Relaxed surfaces of BaY3LaSi3O13 (P21)

Miller indices refer to the conventional cell with roughly a = 9.5 Å, b = 7.1 Å, c = 9.5 Å, beta = 120.0°. A slab's termination, or an adsorbate's site, needn't be the most stable one. Unless it was free, the lattice is the bulk crystal's, which may come from another functional.

A (010) slab (4 Ba, 4 La, 52 O, 12 Si and 12 Y atoms), relaxed in r2SCAN with the first 34 atoms held:
84
Lattice="9.4992 0 0 -4.6959 8.268 0 0 0 29.9333" pbc="T T F"
O 1.446 4.428 12.918
O -1.738 4.889 12.946
O 0.324 7.389 12.979
La 5.714 6.394 13.132
Y 7.228 0.034 13.201
Y 1.145 2.017 13.197
Si -1.588 3.279 13.183
Si 2.827 5.238 13.22
Si -1.122 8.119 13.243
O -0.092 0.229 13.333
O 6.519 2.47 13.42
O 4.084 4.244 13.431
O 3.667 1.454 13.492
O -0.608 2.988 14.447
O 2.722 6.235 14.514
O -1.911 7.489 14.53
Y 4.846 2.778 14.966
Ba 0.027 5.574 14.967
O 5.535 5.512 15.433
O 6.833 0.517 15.464
O 1.686 1.966 15.538
O 4.479 0.879 16.512
O 6.542 3.379 16.479
O 3.357 3.84 16.451
La -0.911 1.874 16.665
Si 6.392 4.989 16.716
Y 3.658 6.251 16.73
Y -2.424 8.234 16.734
Si 5.926 0.149 16.776
Si 1.976 3.03 16.753
O 4.895 8.039 16.865
O 0.719 4.024 16.964
O -1.716 5.798 16.953
O 1.136 6.814 17.025
O 6.625 1.019 8.33
Y 5.15 2.793 8.252
O 5.415 5.107 8.283
O 1.53 1.823 8.574
O 3.352 3.71 9.298
O 4.403 0.843 9.453
O 6.768 3.44 9.536
Si 5.925 0.184 9.588
Si 1.922 2.98 9.647
Si 6.429 5.054 9.577
La -0.88 1.824 9.717
O -1.783 6.02 9.689
O 1.348 6.842 9.654
O 4.82 7.913 9.741
Y 2.216 0.015 9.844
O 0.706 4.021 9.837
Y 3.632 6.124 9.8
O 6.695 0.755 10.926
O 5.447 5.285 10.861
O 2.07 2.057 11.01
Y -0.032 5.506 11.289
Ba 4.768 2.675 11.526
O -0.754 2.73 11.879
O -2.035 7.762 11.924
O 3.105 6.272 11.963
O 6.745 0.812 18.01
O 2.084 1.994 18
O 5.403 5.282 17.959
Y -0.093 5.511 18.567
Ba 4.811 2.719 18.891
O -0.677 2.802 18.927
O -1.97 7.578 18.886
O 3.109 6.376 18.965
O 1.481 4.508 19.949
O 0.317 7.464 20.037
Y 7.279 0.066 20.111
Y 1.176 2.044 20.13
O -1.731 4.805 20.103
La 5.738 6.373 20.161
O -0.019 0.223 20.288
Si -1.451 3.204 20.34
Si 2.81 5.403 20.278
Si -1.204 8.043 20.287
O 3.286 1.355 20.514
O 6.794 2.222 20.568
O 4.15 4.577 20.583
O -0.319 3.073 21.508
O 2.48 6.48 21.46
O -1.881 7.198 21.5
Ba 0.06 5.6 22.142

A (10-1) slab (4 Ba, 4 La, 52 O, 12 Si and 12 Y atoms), relaxed in r2SCAN:
84
Lattice="7.0659 0 0 0 9.4992 0 0 0 32.556" pbc="T T F"
O 2.015 4.481 7.942
Ba 0.085 2.939 8.362
O 4.808 2.176 8.568
Y 1.908 6.371 8.92
O 4.18 5.688 8.97
O 6.843 5.873 8.966
Y 3.436 3.593 9.232
O 0.017 0.346 9.488
O 2.439 8.609 9.505
Si 5.497 6.125 9.772
O 2.152 1.803 9.899
Si 1.489 0.27 10.128
La 4.826 0.466 10.09
O 5.318 7.61 10.373
O 1.988 5.231 10.804
O 6.764 2.874 11.22
O 5.495 5.241 11.251
O 4.082 3.002 11.466
O 1.585 0.257 11.795
Si 5.523 3.682 11.856
Y 1.759 2.524 12.103
Si 1.772 5.853 12.275
O 5.124 0.006 12.43
Y 5.319 7.354 12.517
O 0.531 6.882 12.589
O 3.101 6.678 12.815
O 1.508 4.532 13.24
O 5.661 3.725 13.492
La 1.763 8.585 13.895
O 0.578 1.756 14.114
O 3.106 2.1 14.138
Y 5.337 1.225 14.152
O 5.569 6.479 14.737
Ba 3.596 4.757 14.833
O 4.021 8.685 14.942
Y 0.039 4.821 14.977
O 6.581 8.856 15.039
Si 1.817 1.995 15.152
O 1.609 6.523 15.455
Si 5.338 7.902 15.497
O 1.555 3.354 16.019
O 2.025 0.73 16.126
O 5.558 4.073 16.43
O 5.088 1.449 16.537
Si 1.805 6.401 17.059
O 5.141 7.78 17.101
Si 5.35 2.809 17.404
O 3.048 5.446 17.517
O 0.488 5.617 17.614
Y 3.572 9.482 17.579
Ba 0.063 0.047 17.723
O 2.036 7.823 17.819
O 6.639 2.703 18.418
O 4.111 3.048 18.442
Y 1.804 3.579 18.404
La 5.296 5.717 18.661
O 2.128 1.078 19.064
O 5.041 0.271 19.316
O 6.634 7.625 19.741
Y 1.786 6.949 20.039
O 4.064 7.421 19.967
O 1.591 4.797 20.126
Si 5.305 8.45 20.281
Y 5.292 2.279 20.453
Si 1.99 1.121 20.7
O 5.118 4.546 20.761
O 0.549 1.801 21.09
O 3.231 1.93 21.336
O 1.962 9.062 21.305
O 5.521 9.071 21.752
O 1.785 6.692 22.183
Si 5.022 4.534 22.428
La 1.293 4.337 22.466
O 5.685 3 22.657
Si 1.964 8.177 22.784
O 3.55 4.457 23.068
O 5.972 5.694 23.051
Y 6.968 1.211 23.324
Y 5.44 7.932 23.636
O 3.31 8.43 23.59
O 0.647 8.615 23.586
O 1.276 2.628 23.988
Ba 3.618 1.864 24.194
O 5.548 0.322 24.614

A (010) slab (4 Ba, 4 La, 52 O, 12 Si and 12 Y atoms), relaxed in r2SCAN with the first 34 atoms held:
84
Lattice="9.4992 0 0 -4.6959 8.268 0 0 0 29.4665" pbc="T T F"
O 1.446 4.428 12.451
O -1.738 4.889 12.479
O 0.324 7.389 12.512
Y 7.228 0.034 12.734
Y 1.145 2.017 12.73
Si -1.588 3.279 12.716
La 5.714 6.394 12.665
Si 2.827 5.238 12.754
Si -1.122 8.119 12.777
O -0.092 0.229 12.866
O 3.667 1.454 13.025
O 6.519 2.47 12.953
O 4.084 4.244 12.964
O -0.608 2.988 13.98
O 2.722 6.235 14.047
O -1.911 7.489 14.064
Y 4.846 2.778 14.499
Ba 0.027 5.574 14.501
O 6.833 0.517 14.997
O 5.535 5.512 14.966
O 1.686 1.966 15.072
O 4.479 0.879 16.045
O 6.542 3.379 16.012
O 3.357 3.84 15.984
La -0.911 1.874 16.198
Si 6.392 4.989 16.249
Si 5.926 0.149 16.31
Si 1.976 3.03 16.286
Y 3.658 6.251 16.263
Y -2.424 8.234 16.267
O 4.895 8.039 16.399
O 0.719 4.024 16.497
O -1.716 5.798 16.486
O 1.136 6.814 16.558
O 5.534 5.945 8.08
O 1.596 1.779 8.176
O 2.483 8.219 8.276
O 6.811 3.583 8.97
La -1 1.798 9.107
O 3.094 4.043 9.076
O 4.526 0.449 9.185
Si 1.856 3.027 9.201
Si 6.454 5.144 9.17
O 0.434 3.804 9.259
Y 3.626 6.245 9.323
Y 2.326 0.007 9.364
O -1.721 6.054 9.43
Si 1.303 8.113 9.407
O 1.323 6.531 9.762
O -4.561 8.047 9.763
O 5.485 5.253 10.509
O 6.711 0.714 10.645
O 2.074 2.132 10.603
Ba 4.798 2.69 10.682
Y -0.118 5.27 10.717
O -0.723 2.724 11.469
O 3.247 6.347 11.647
O -2.155 7.838 11.575
O 6.677 0.785 17.637
O 2.1 2.075 17.625
O 5.451 5.244 17.575
Ba 4.784 2.704 17.995
Y -0.037 5.496 17.967
O -0.81 2.671 18.608
O 3.204 6.299 18.649
O -2.004 7.802 18.57
O 1.473 4.464 19.542
Y 7.301 0.024 19.624
Y 1.108 2.028 19.643
La 5.781 6.431 19.624
O -1.715 4.851 19.689
O 0.355 7.54 19.684
O -0.035 0.206 19.907
Si 2.776 5.355 19.923
Si -1.153 8.088 19.938
Si -1.48 3.267 19.973
O 3.471 1.456 20.296
O 6.633 2.394 20.334
O 4.082 4.412 20.336
O -0.357 3.065 21.119
O 2.474 6.438 21.082
O -1.883 7.27 21.117
Y 4.801 2.732 21.418
Ba 0.031 5.62 21.775
